Relaxed structures from a DFT study of CO2 adsorbed on Si-terminated hexagonal MoSi2(10-11)

They can include metastable forms and reference structures, such as a clean host or a free molecule. Learned potentials proposed many of the starting structures, and made any amorphous part.

A slab (CMo18O2Si42), relaxed in rev-vdW-DF2 with the first 27 atoms held:
63
Lattice="10.3614 0 0 -1.1248 10.3002 0 0 0 22.5" pbc="T T F"
Si 4.466 0.665 6
Si 9.451 2.389 6.018
Si 7.545 4.098 6
Si 2.169 5.822 6.018
Si 0.262 7.532 6
Si 5.248 9.255 6.018
Si 1.502 1.751 6.596
Si 4.58 5.184 6.596
Si 7.659 8.617 6.596
Si 7.383 1.099 7.139
Mo 5.476 2.832 7.148
Si 0.1 4.532 7.139
Mo 8.555 6.265 7.148
Si 3.179 7.965 7.139
Mo 1.273 9.699 7.148
Mo 9.818 0.487 7.717
Mo 2.536 3.92 7.717
Mo 5.614 7.354 7.717
Si 3.408 1.566 8.296
Mo 8.417 3.292 8.287
Si 6.487 4.999 8.296
Mo 1.134 6.726 8.287
Si -0.796 8.433 8.296
Mo 4.213 10.159 8.287
Si 0.491 2.657 8.839
Si 3.57 6.09 8.839
Si 6.649 9.524 8.839
Si 1.386 0.369 9.378
Si 6.363 2.115 9.421
Si 4.465 3.806 9.373
Si 9.434 5.521 9.426
Si 7.548 7.24 9.376
Si 2.166 8.975 9.423
Si 8.765 1.485 10.078
Si 1.485 4.909 10.087
Si 4.564 8.338 10.064
Mo 2.34 2.556 10.478
Mo 5.412 5.987 10.477
Si 0.087 7.683 10.511
Si 4.264 0.848 10.579
Si 7.356 4.271 10.59
Mo 8.497 9.405 10.572
Mo 6.666 0.207 11.143
Mo 9.79 3.62 11.208
Mo 2.505 7.057 11.174
Mo 5.261 3.054 11.608
Mo 8.339 6.467 11.605
Mo 1.067 9.895 11.612
Si 0.355 1.286 11.818
Si 3.399 4.715 11.833
Si 6.426 8.116 11.795
Si 0.364 5.901 12.244
Si 3.472 9.278 12.208
Si 7.636 2.414 12.27
Si 8.64 0.169 12.715
Si 3.235 1.722 12.83
Si 1.515 3.449 12.839
Si 6.297 5.17 12.829
Si 4.576 6.878 12.848
Si -0.757 8.436 12.8
O 7.734 9.906 14.291
C 8.748 8.958 14.487
O 9.005 8.541 15.58

A slab (CMo18O2Si42), relaxed in rev-vdW-DF2 with the first 27 atoms held:
63
Lattice="10.3614 0 0 -1.1248 10.3002 0 0 0 22.5" pbc="T T F"
Si 4.466 0.665 6
Si 9.451 2.389 6.018
Si 7.545 4.098 6
Si 2.169 5.822 6.018
Si 0.262 7.532 6
Si 5.248 9.255 6.018
Si 1.502 1.751 6.596
Si 4.58 5.184 6.596
Si 7.659 8.617 6.596
Si 7.383 1.099 7.139
Mo 5.476 2.832 7.148
Si 0.1 4.532 7.139
Mo 8.555 6.265 7.148
Si 3.179 7.965 7.139
Mo 1.273 9.699 7.148
Mo 9.818 0.487 7.717
Mo 2.536 3.92 7.717
Mo 5.614 7.354 7.717
Si 3.408 1.566 8.296
Mo 8.417 3.292 8.287
Si 6.487 4.999 8.296
Mo 1.134 6.726 8.287
Si -0.796 8.433 8.296
Mo 4.213 10.159 8.287
Si 0.491 2.657 8.839
Si 3.57 6.09 8.839
Si 6.649 9.524 8.839
Si 1.388 0.374 9.38
Si 6.369 2.108 9.423
Si 4.462 3.805 9.38
Si 9.444 5.555 9.422
Si 7.543 7.241 9.374
Si 2.149 8.954 9.426
Si 8.766 1.473 10.074
Si 1.483 4.916 10.08
Si 4.563 8.344 10.088
Si 4.292 0.82 10.51
Mo 5.42 5.993 10.473
Mo 8.497 9.423 10.476
Mo 2.334 2.539 10.565
Si 7.337 4.281 10.579
Si 0.073 7.702 10.598
Mo 9.733 3.651 11.127
Mo 6.715 0.185 11.171
Mo 2.507 7.052 11.205
Mo 5.265 3.032 11.609
Mo 8.337 6.492 11.608
Mo 1.065 9.905 11.608
Si 0.295 1.276 11.824
Si 3.398 4.69 11.843
Si 6.478 8.146 11.832
Si 7.67 2.419 12.219
Si 3.452 9.319 12.242
Si 0.355 5.829 12.268
Si 1.312 3.569 12.738
Si 8.792 0.021 12.838
Si 3.477 1.58 12.834
Si 6.317 5.16 12.831
Si 4.571 6.861 12.826
Si 9.378 8.604 12.83
O 2.824 1.996 14.373
C 1.701 2.776 14.477
O 1.122 2.967 15.512

A slab (CMo18O2Si42), relaxed in rev-vdW-DF2 with the first 27 atoms held:
63
Lattice="10.3614 0 0 -1.1248 10.3002 0 0 0 22.5" pbc="T T F"
Si 4.466 0.665 6
Si 9.451 2.389 6.018
Si 7.545 4.098 6
Si 2.169 5.822 6.018
Si 0.262 7.532 6
Si 5.248 9.255 6.018
Si 1.502 1.751 6.596
Si 4.58 5.184 6.596
Si 7.659 8.617 6.596
Si 7.383 1.099 7.139
Mo 5.476 2.832 7.148
Si 0.1 4.532 7.139
Mo 8.555 6.265 7.148
Si 3.179 7.965 7.139
Mo 1.273 9.699 7.148
Mo 9.818 0.487 7.717
Mo 2.536 3.92 7.717
Mo 5.614 7.354 7.717
Si 3.408 1.566 8.296
Mo 8.417 3.292 8.287
Si 6.487 4.999 8.296
Mo 1.134 6.726 8.287
Si -0.796 8.433 8.296
Mo 4.213 10.159 8.287
Si 0.491 2.657 8.839
Si 3.57 6.09 8.839
Si 6.649 9.524 8.839
Si 1.39 0.372 9.373
Si 6.353 2.103 9.433
Si 4.468 3.809 9.355
Si 9.431 5.537 9.433
Si 7.548 7.229 9.379
Si 2.165 8.983 9.427
Si 8.764 1.473 10.094
Si 1.482 4.916 10.084
Si 4.568 8.361 10.084
Mo 2.315 2.548 10.498
Mo 5.43 5.998 10.463
Mo 8.504 9.405 10.458
Si 4.268 0.853 10.611
Si 7.354 4.258 10.629
Si 0.079 7.698 10.589
Mo 2.514 7.081 11.148
Mo 6.721 0.189 11.212
Mo 9.802 3.605 11.198
Mo 5.22 3.075 11.583
Mo 8.353 6.475 11.628
Mo 1.064 9.923 11.62
Si 0.286 1.224 11.785
Si 3.419 4.754 11.809
Si 6.495 8.132 11.81
Si 3.461 9.281 12.245
Si 7.504 2.381 12.301
Si 0.432 5.858 12.258
Si 6.239 5.175 12.833
Si 4.542 6.898 12.815
Si 9.41 8.572 12.813
Si 7.702 10.261 12.815
Si 3.207 1.83 12.876
Si 1.485 3.61 12.972
C 9.508 3.251 13.305
O 8.348 2.838 13.786
O 0.128 3.293 14.165

A slab (CMo18O2Si42), relaxed in rev-vdW-DF2 with the first 27 atoms held:
63
Lattice="10.3614 0 0 -1.1248 10.3002 0 0 0 22.5" pbc="T T F"
Si 4.466 0.665 6
Si 9.451 2.389 6.018
Si 7.545 4.098 6
Si 2.169 5.822 6.018
Si 0.262 7.532 6
Si 5.248 9.255 6.018
Si 1.502 1.751 6.596
Si 4.58 5.184 6.596
Si 7.659 8.617 6.596
Si 7.383 1.099 7.139
Mo 5.476 2.832 7.148
Si 0.1 4.532 7.139
Mo 8.555 6.265 7.148
Si 3.179 7.965 7.139
Mo 1.273 9.699 7.148
Mo 9.818 0.487 7.717
Mo 2.536 3.92 7.717
Mo 5.614 7.354 7.717
Si 3.408 1.566 8.296
Mo 8.417 3.292 8.287
Si 6.487 4.999 8.296
Mo 1.134 6.726 8.287
Si -0.796 8.433 8.296
Mo 4.213 10.159 8.287
Si 0.491 2.657 8.839
Si 3.57 6.09 8.839
Si 6.649 9.524 8.839
Si 1.392 0.377 9.366
Si 6.364 2.122 9.426
Si 4.459 3.815 9.387
Si 9.431 5.52 9.433
Si 7.553 7.224 9.364
Si 2.15 8.979 9.419
Si 8.783 1.459 10.017
Si 1.493 4.913 10.089
Si 4.534 8.336 10.06
Mo 2.345 2.558 10.47
Mo 5.43 5.992 10.543
Mo 8.498 9.417 10.476
Si 4.278 0.845 10.57
Si 0.067 7.706 10.578
Si 7.325 4.254 10.726
Mo 6.705 0.182 11.146
Mo 9.8 3.615 11.155
Mo 2.473 7.08 11.158
Mo 5.249 2.973 11.632
Mo 8.334 6.53 11.635
Mo 1.049 9.931 11.606
Si 6.463 8.197 11.696
Si 0.283 1.277 11.81
Si 3.421 4.723 11.839
Si 0.37 5.832 12.213
Si 3.446 9.322 12.235
Si 7.747 2.225 12.259
Si 3.193 1.712 12.821
Si 1.54 3.469 12.812
Si 4.396 7.034 12.801
Si -0.929 8.618 12.837
Si 7.666 10.254 12.836
Si 6.415 5.99 13.182
C 6.269 3.488 13.477
O 7.337 2.804 13.873
O 6.099 4.592 14.187

A slab (CMo18O2Si42), relaxed in rev-vdW-DF2 with the first 27 atoms held:
63
Lattice="10.3614 0 0 -1.1248 10.3002 0 0 0 22.5" pbc="T T F"
Si 4.466 0.665 6
Si 9.451 2.389 6.018
Si 7.545 4.098 6
Si 2.169 5.822 6.018
Si 0.262 7.532 6
Si 5.248 9.255 6.018
Si 1.502 1.751 6.596
Si 4.58 5.184 6.596
Si 7.659 8.617 6.596
Si 7.383 1.099 7.139
Mo 5.476 2.832 7.148
Si 0.1 4.532 7.139
Mo 8.555 6.265 7.148
Si 3.179 7.965 7.139
Mo 1.273 9.699 7.148
Mo 9.818 0.487 7.717
Mo 2.536 3.92 7.717
Mo 5.614 7.354 7.717
Si 3.408 1.566 8.296
Mo 8.417 3.292 8.287
Si 6.487 4.999 8.296
Mo 1.134 6.726 8.287
Si -0.796 8.433 8.296
Mo 4.213 10.159 8.287
Si 0.491 2.657 8.839
Si 3.57 6.09 8.839
Si 6.649 9.524 8.839
Si 1.393 0.371 9.366
Si 6.352 2.11 9.429
Si 4.468 3.808 9.374
Si 9.436 5.537 9.423
Si 7.546 7.233 9.376
Si 2.16 8.974 9.425
Si 8.785 1.46 10.034
Si 1.486 4.919 10.076
Si 4.56 8.339 10.075
Mo 2.346 2.562 10.476
Mo 5.43 5.981 10.503
Mo 8.498 9.419 10.48
Si 4.282 0.856 10.58
Si 7.343 4.243 10.642
Si 0.074 7.71 10.586
Mo 9.803 3.635 11.143
Mo 6.707 0.181 11.161
Mo 2.497 7.08 11.175
Mo 5.222 3.035 11.616
Mo 8.351 6.496 11.622
Mo 1.05 9.938 11.606
Si 0.294 1.289 11.824
Si 3.363 4.721 11.816
Si 6.457 8.153 11.813
Si 7.73 2.283 12.24
Si 0.392 5.833 12.221
Si 3.454 9.324 12.228
Si 3.186 1.722 12.838
Si 1.499 3.457 12.826
Si 4.493 6.931 12.823
Si 9.398 8.613 12.836
Si 7.663 10.292 12.839
Si 6.409 5.595 12.996
O 6.083 3.944 13.521
C 7.213 3.061 13.929
O 7.488 2.955 15.078
